Relaxed structures: Ge0.875Sn0.125/Si0.90625Sn0.09375 on Ge0.9375Sn0.0625(001)

Each layer is strained to the substrate's lattice, and an alloy is one quasirandom cell.

Bulk Ge0.875Sn0.125, strained in its (001) plane (28 Ge and 4 Sn atoms), relaxed in r2SCAN+rVV10:
32
Lattice="8.0681 0 0 0 8.0681 0 0 0 11.6256" pbc="T T T"
Ge 0.02 0.003 0.726
Ge 0.036 4.038 0.746
Ge 4.003 4.097 0.849
Ge 4.017 8.005 0.829
Ge 1.986 4.046 2.204
Ge 6.084 4.062 2.18
Ge 6.084 8.036 2.18
Ge 1.987 8.053 2.206
Ge 1.934 2.03 3.538
Ge 6.139 2.014 3.557
Ge 2.001 6.031 3.635
Ge 6.068 6.049 3.655
Ge 0.034 2.033 5.032
Sn 4.009 2.027 5.045
Ge 0.017 6.035 5.058
Ge 4.017 6.027 5.072
Ge 0.097 8.065 6.41
Ge 0.019 4.039 6.491
Ge 3.92 7.984 6.518
Ge 4.022 4.099 6.598
Sn 6.077 0.052 7.911
Ge 6.088 4.003 7.921
Ge 1.987 4.064 7.995
Ge 1.973 8.032 7.985
Ge 1.936 2.014 9.361
Ge 6.145 2.113 9.433
Ge 1.994 6.049 9.478
Sn 6.054 5.978 9.564
Ge 0.024 2.037 10.905
Sn 4.023 2.031 10.91
Ge 0.101 6.042 11.002
Ge 3.921 6.038 11.017

Bulk Si0.90625Sn0.09375, strained in its (001) plane (29 Si and 3 Sn atoms), relaxed in r2SCAN+rVV10:
32
Lattice="8.0681 0 0 0 8.0681 0 0 0 10.7946" pbc="T T T"
Si 0.022 4.05 0.704
Si 0.044 8.064 0.73
Si 3.997 0.099 0.824
Si 4.013 3.94 0.795
Si 2.003 -0.001 2.081
Si 6.067 0.022 2.057
Si 2.003 4.035 2.078
Si 6.066 4.011 2.051
Si 2.017 6.068 3.348
Si 1.998 1.996 3.375
Si 6.07 2.018 3.401
Si 6.049 6.047 3.37
Si 0.02 1.999 4.691
Si 4.012 1.999 4.699
Si 0.039 6.061 4.665
Si 3.993 6.059 4.671
Si 0.131 4.026 5.924
Si 3.897 4.045 5.957
Si 4.015 8.042 6.043
Si 0.021 8.067 6.012
Sn 6.067 4.123 7.303
Si 6.075 7.982 7.296
Si 1.996 0.009 7.393
Si 1.991 4.019 7.387
Si 1.904 6.052 8.672
Si 2.008 2.012 8.778
Si 6.181 6.177 8.767
Sn 6.045 1.908 8.875
Si 0.031 6.079 10.142
Sn 4.02 6.072 10.139
Si 0.131 2.007 10.24
Si 3.892 2.003 10.248

A superlattice of the two layers (43 Ge, 45 Si and 8 Sn atoms), relaxed in r2SCAN:
96
Lattice="8.0681 0 0 0 8.0681 0 0 0 33.6303" pbc="T T T"
Ge 4.048 0.001 0.707
Ge 4.061 4.034 0.699
Ge 8.04 4.069 0.687
Ge 8.056 8.033 0.695
Ge 2.006 4.064 2.067
Ge 2.007 8.038 2.112
Ge 6.064 8.05 2.15
Ge 6.063 4.048 2.157
Ge 1.934 2.042 3.434
Ge 6.138 2.013 3.541
Ge 2.033 6.022 3.559
Ge 6.039 6.05 3.613
Ge 0.054 2.036 4.984
Sn 3.987 2.031 4.999
Ge 0.026 6.032 4.987
Ge 4.011 6.024 5.052
Ge 0.106 8.06 6.368
Ge 0.027 4.044 6.455
Ge 3.913 7.992 6.493
Ge 4.018 4.093 6.578
Sn 6.081 0.053 7.889
Ge 6.092 4.004 7.905
Ge 1.986 4.065 7.984
Ge 1.971 8.031 7.972
Ge 1.935 2.013 9.358
Ge 6.148 2.114 9.432
Ge 1.995 6.049 9.478
Sn 6.053 5.979 9.568
Ge 0.029 2.04 10.917
Sn 4.019 2.034 10.925
Ge 0.108 6.039 11.015
Ge 3.914 6.035 11.037
Ge 0.025 0.004 12.372
Ge 0.052 4.037 12.404
Ge 3.984 4.095 12.516
Ge 4.011 8.006 12.483
Ge 6.088 4.067 13.819
Ge 6.088 8.032 13.826
Ge 1.979 4.039 13.924
Ge 1.98 8.063 13.88
Ge 6.142 2.02 15.186
Ge 1.926 2.007 15.281
Ge 6.081 6.044 15.306
Ge 1.989 6.059 15.343
Sn 4.064 2.016 16.737
Ge 8.038 2.014 16.745
Ge 4.048 6.048 16.738
Ge 8.055 6.049 16.782
Si 8.045 0.002 18.131
Si 8.056 4.027 18.142
Si 4.047 4.124 18.197
Si 4.06 7.972 18.184
Si 2.011 8.055 19.415
Si 2.01 4.042 19.462
Si 6.059 4.052 19.502
Si 6.059 8.042 19.506
Si 2.032 1.984 20.745
Si 1.995 6.076 20.747
Si 6.038 2.014 20.806
Si 6.071 6.045 20.854
Si 0.029 1.991 22.069
Si 4.006 1.993 22.128
Si 0.054 6.062 22.122
Si 3.978 6.062 22.096
Si 0.141 4.008 23.349
Si 0.029 0.011 23.445
Si 3.888 4.044 23.388
Si 4.009 8.041 23.481
Sn 6.069 4.116 24.738
Si 6.077 7.988 24.737
Si 1.995 0.015 24.838
Si 1.991 4.011 24.829
Si 1.902 6.051 26.114
Si 2.01 2.011 26.232
Si 6.184 6.178 26.213
Sn 6.043 1.907 26.337
Si 0.038 6.082 27.596
Sn 4.014 6.075 27.596
Si 0.141 2.005 27.704
Si 3.883 2.001 27.714
Si 0.029 4.054 28.96
Si 0.059 8.062 28.999
Si 3.98 0.101 29.098
Si 4.007 3.94 29.055
Si 6.069 0.028 30.298
Si 6.068 4.01 30.297
Si 2.001 4.041 30.357
Si 2 8.067 30.407
Si 6.044 6.055 31.593
Si 1.989 2.028 31.694
Si 6.082 2.017 31.653
Si 2.023 6.044 31.684
Si 8.044 6.05 32.929
Si 4.047 2.02 32.96
Si 8.056 2.02 33.01
Si 4.058 6.051 32.964
